Relaxed structures: In0.0625Al0.4375Ga0.5As/In0.625Al0.25Ga0.125P on InP(001)

Each layer is strained to the substrate's lattice, and an alloy is one quasirandom cell.

Bulk In0.0625Al0.4375Ga0.5As, strained in its (001) plane (7 Al, 16 As, 8 Ga and 1 In atoms), relaxed in r2SCAN+rVV10:
32
Lattice="8.3226 0 0 0 8.3226 0 0 0 10.979" pbc="T T T"
In 0.001 0.001 0.686
Al 4.163 4.161 0.691
Al 8.321 4.163 0.683
Ga 4.164 8.321 0.691
As 2.177 0.001 2.146
As 6.149 0.002 2.142
As 2.08 4.161 2.059
As 6.242 4.161 2.058
Al 2.094 6.228 3.449
Al 2.096 2.095 3.454
Al 6.227 2.096 3.457
Ga 6.225 6.229 3.456
As 0 2.08 4.798
As 4.161 2.093 4.819
As 0 6.242 4.801
As 4.159 6.23 4.822
Al 0 4.162 6.17
Ga 4.162 4.162 6.177
Ga 0 8.321 6.175
Ga 4.162 8.321 6.178
As 6.242 0 7.548
As 2.093 4.16 7.524
As 6.23 4.161 7.521
As 2.081 8.322 7.551
Al 2.097 2.094 8.898
Ga 6.224 2.094 8.897
Ga 2.098 6.228 8.895
Ga 6.224 6.228 8.897
As 0.001 2.177 10.211
As 0 6.15 10.216
As 4.161 2.08 10.294
As 4.161 6.241 10.296

A superlattice of the two layers (19 Al, 24 As, 14 Ga, 15 In and 24 P atoms), relaxed in r2SCAN:
96
Lattice="8.3226 0 0 0 8.3226 0 0 0 33.0954" pbc="T T T"
Ga 4.178 8.303 0.634
In 8.311 8.301 0.609
Al 4.176 4.174 0.665
Al 8.309 4.177 0.65
As 2.079 4.16 2.014
As 6.244 4.179 2.044
As 2.172 0 2.074
As 6.155 8.309 2.103
Al 2.094 2.093 3.404
Al 6.228 2.094 3.416
Al 2.094 6.229 3.402
Ga 6.227 6.232 3.443
As 0.003 2.079 4.765
As 4.159 2.09 4.782
As 0.009 6.243 4.778
As 4.151 6.232 4.796
Ga 0.003 0 6.151
Ga 4.159 0 6.154
Al 0.003 4.16 6.15
Ga 4.16 4.161 6.154
As 2.081 0.002 7.532
As 6.242 0 7.525
As 2.092 4.159 7.518
As 6.231 4.161 7.511
Al 2.097 2.087 8.89
Ga 6.225 2.086 8.89
Ga 2.097 6.237 8.89
Ga 6.225 6.237 8.891
As 0.003 2.16 10.21
As 0.001 6.166 10.222
As 4.159 2.067 10.292
As 4.161 6.254 10.301
Al 0.002 4.158 11.64
Al 4.16 4.156 11.647
In 0.005 0.005 11.71
Ga 4.162 0.002 11.71
As 6.242 4.147 12.998
As 2.081 4.157 13.013
As 2.181 0.004 13.197
As 6.148 0.01 13.181
Ga 6.225 6.18 14.427
Al 2.098 2.141 14.472
Al 6.225 2.14 14.473
Al 2.097 6.183 14.454
As 0 2.19 15.811
As 4.161 2.205 15.845
As 4.176 6.125 15.809
As 8.308 6.138 15.775
Ga 4.182 4.184 17.313
Al 8.304 4.183 17.283
In 4.186 8.309 17.27
In 8.298 8.308 17.261
P 2.074 4.255 18.549
P 6.251 4.164 18.632
P 2.078 8.233 18.686
P 6.244 0.006 18.774
Ga 2.079 6.218 19.944
In 2.078 2.111 20
Al 6.242 2.105 19.974
Al 6.243 6.224 19.951
P 4.165 6.233 21.201
P 8.317 6.233 21.203
P 4.282 2.086 21.326
P 8.199 2.085 21.33
In 4.2 4.2 22.746
In 8.281 4.2 22.745
In 4.199 8.28 22.76
In 8.282 8.28 22.76
P 2.078 4.161 24.146
P 2.078 0.001 24.2
P 6.242 4.276 24.27
P 6.241 8.21 24.323
In 2.075 6.212 25.646
In 2.076 2.112 25.652
In 6.246 2.112 25.659
Al 6.244 6.211 25.651
P 8.207 6.143 27.024
P 4.272 6.154 27.004
P 0.001 2.176 27.148
P 4.16 2.17 27.128
Ga 4.199 4.202 28.396
Al 8.286 4.199 28.428
In 4.203 8.283 28.453
In 8.281 8.281 28.46
P 2.099 4.282 29.632
P 6.221 4.168 29.764
P 2.083 8.206 29.855
P 6.24 8.321 29.991
In 2.104 2.144 31.08
Al 6.221 2.137 31.126
Ga 2.105 6.18 31.102
Al 6.225 6.189 31.126
P 0.004 6.112 32.343
P 8.229 2.205 32.413
P 4.163 6.211 32.432
P 4.255 2.103 32.503
